Relaxed surfaces of NiTeSiO6 (P312)

Miller indices refer to the conventional cell with roughly a = 4.8 Å, c = 4.5 Å. A slab's termination, or an adsorbate's site, needn't be the most stable one. Unless it was free, the lattice is the bulk crystal's, which may come from another functional.

A (0001) slab (8 Ni, 48 O, 8 Si and 8 Te atoms), relaxed in r2SCAN+U:
72
Lattice="4.8516 0 0 0 8.4032 0 0 0 32.0402" pbc="T T F"
Ni 4.843 8.4 7.714
O 0.847 1.577 8.312
O 3.424 2.622 8.323
O 0.599 4.095 8.33
O 3.284 5.882 8.293
O 0.986 6.899 8.286
O 3.042 8.346 8.29
Si 4.829 2.83 9.33
Te 4.832 5.558 9.308
Te 2.449 1.444 9.389
Si 2.455 6.976 9.351
O 1.622 5.75 10.322
O 3.947 6.961 10.344
O 1.743 8.32 10.319
O 4.086 1.514 10.379
O 1.468 2.746 10.363
O 4.124 4.118 10.377
Ni 2.419 4.216 11.573
Ni 0.005 8.389 11.592
O 0.804 1.551 12.791
O 3.368 2.728 12.789
O 0.679 4.12 12.788
O 3.228 5.759 12.786
O 0.946 6.928 12.787
O 3.101 8.322 12.788
Te 2.426 1.401 13.801
Si 4.851 2.8 13.795
Te 4.85 5.601 13.796
Si 2.426 7.003 13.799
O 4.051 1.551 14.808
O 1.481 2.732 14.807
O 4.169 4.12 14.804
O 1.623 5.753 14.805
O 3.909 6.933 14.805
O 1.745 8.32 14.808
Ni 0.001 -0.001 16.021
Ni 2.424 4.201 16.019
O 0.803 1.551 17.236
O 3.368 2.731 17.236
O 0.681 4.119 17.232
O 3.226 5.753 17.232
O 0.944 6.934 17.233
O 3.108 8.321 17.236
Te 2.427 1.399 18.245
Si 0 2.801 18.242
Te 0 5.603 18.239
Si 2.426 7.002 18.245
O 1.621 5.752 19.249
O 4.05 1.557 19.255
O 1.479 2.727 19.254
O 4.177 4.12 19.252
O 3.909 6.93 19.251
O 1.747 8.321 19.253
Ni 2.421 4.187 20.448
Ni 0.007 0.015 20.467
O 0.804 1.549 21.718
O 3.33 2.759 21.696
O 0.683 4.118 21.721
O 3.191 5.716 21.662
O 0.958 6.947 21.677
O 3.154 8.32 21.663
Te 2.445 1.356 22.732
Si 4.822 2.774 22.689
Te 4.828 5.645 22.651
Si 2.448 7.032 22.711
O 3.994 1.681 23.747
O 4.236 4.145 23.75
O 1.579 5.779 23.728
O 3.853 6.824 23.717
O 1.827 8.296 23.71
O 1.44 2.697 23.754
Ni 2.435 4.198 24.326

A (0001) slab (4 Ni, 24 O, 4 Si and 4 Te atoms, net moment 1.5 μB), relaxed in r2SCAN+U with the first 18 atoms held:
36
Lattice="4.8516 0 0 -2.4258 4.2016 0 0 0 30.8267" pbc="T T F"
O 0.802 1.553 11.575
O -1.482 2.731 11.575
O 0.68 4.12 11.575
Te 2.426 1.401 12.584
Si 0 2.801 12.584
O -0.802 1.553 13.593
O 1.482 2.731 13.593
O -0.68 4.12 13.593
Ni 0 0 14.807
O 0.802 1.553 16.02
O -1.482 2.731 16.02
O 0.68 4.12 16.02
Te 2.426 1.401 17.029
Si 0 2.801 17.029
O -0.802 1.553 18.038
O 1.482 2.731 18.038
O -0.68 4.12 18.038
Ni 0 0 19.252
O 0.797 1.594 7.164
O -1.443 2.714 7.164
O 0.647 4.094 7.164
Te 2.426 1.401 8.075
Si 0 2.801 8.124
O -0.794 1.518 9.173
O 1.508 2.755 9.173
O -0.714 4.13 9.173
Ni 0 0 10.272
O 0.739 1.528 20.542
O -1.472 2.798 20.542
O 0.733 4.077 20.542
Te 2.426 1.401 21.479
Si 0 2.801 21.536
O -0.837 1.637 22.611
O 1.427 2.658 22.611
O -0.59 4.108 22.611
Ni 0 0 23.196
